Relaxed crystal structures

SiPN3 (C2/m), relaxed in r2SCAN:
{"group": "C2/m", "cell": {"a": 11.757, "b": 2.762, "c": 5.301, "beta": 102.66}, "sites": [["P", "4i", 0.0898, 0, 0.796], ["Si", "4i", 0.3419, 0, 0.6847], ["N", "4i", 0.1559, 0, 0.0952], ["N", "4i", 0.4896, 0, 0.2546], ["N", "4i", 0.8277, 0, 0.4267]]}

ZrSiP2N6 (C2/c), relaxed in r2SCAN:
{"group": "C2/c", "cell": {"a": 9.397, "b": 8.255, "c": 5.094, "beta": 106.81}, "sites": [["Zr", "4e", 0, 0.3173, 0.25], ["Si", "4e", 0, 0.9072, 0.25], ["P", "8f", 0.2877, 0.0983, 0.2245], ["N", "8f", 0.1065, 0.0894, 0.1262], ["N", "8f", 0.3726, 0.2616, 0.3401], ["N", "8f", 0.3562, 0.0284, -0.0154]]}

GeSiP2N6 (C2/c), relaxed in r2SCAN:
{"group": "C2/c", "cell": {"a": 9.02, "b": 8.293, "c": 4.81, "beta": 101.98}, "sites": [["Ge", "4e", 0, 0.2756, 0.25], ["Si", "4e", 0, 0.9033, 0.25], ["P", "8f", 0.3032, 0.0911, 0.1993], ["N", "8f", 0.1128, 0.0853, 0.1216], ["N", "8f", 0.3828, 0.2447, 0.3703], ["N", "8f", 0.3582, 0.0691, -0.1049]]}
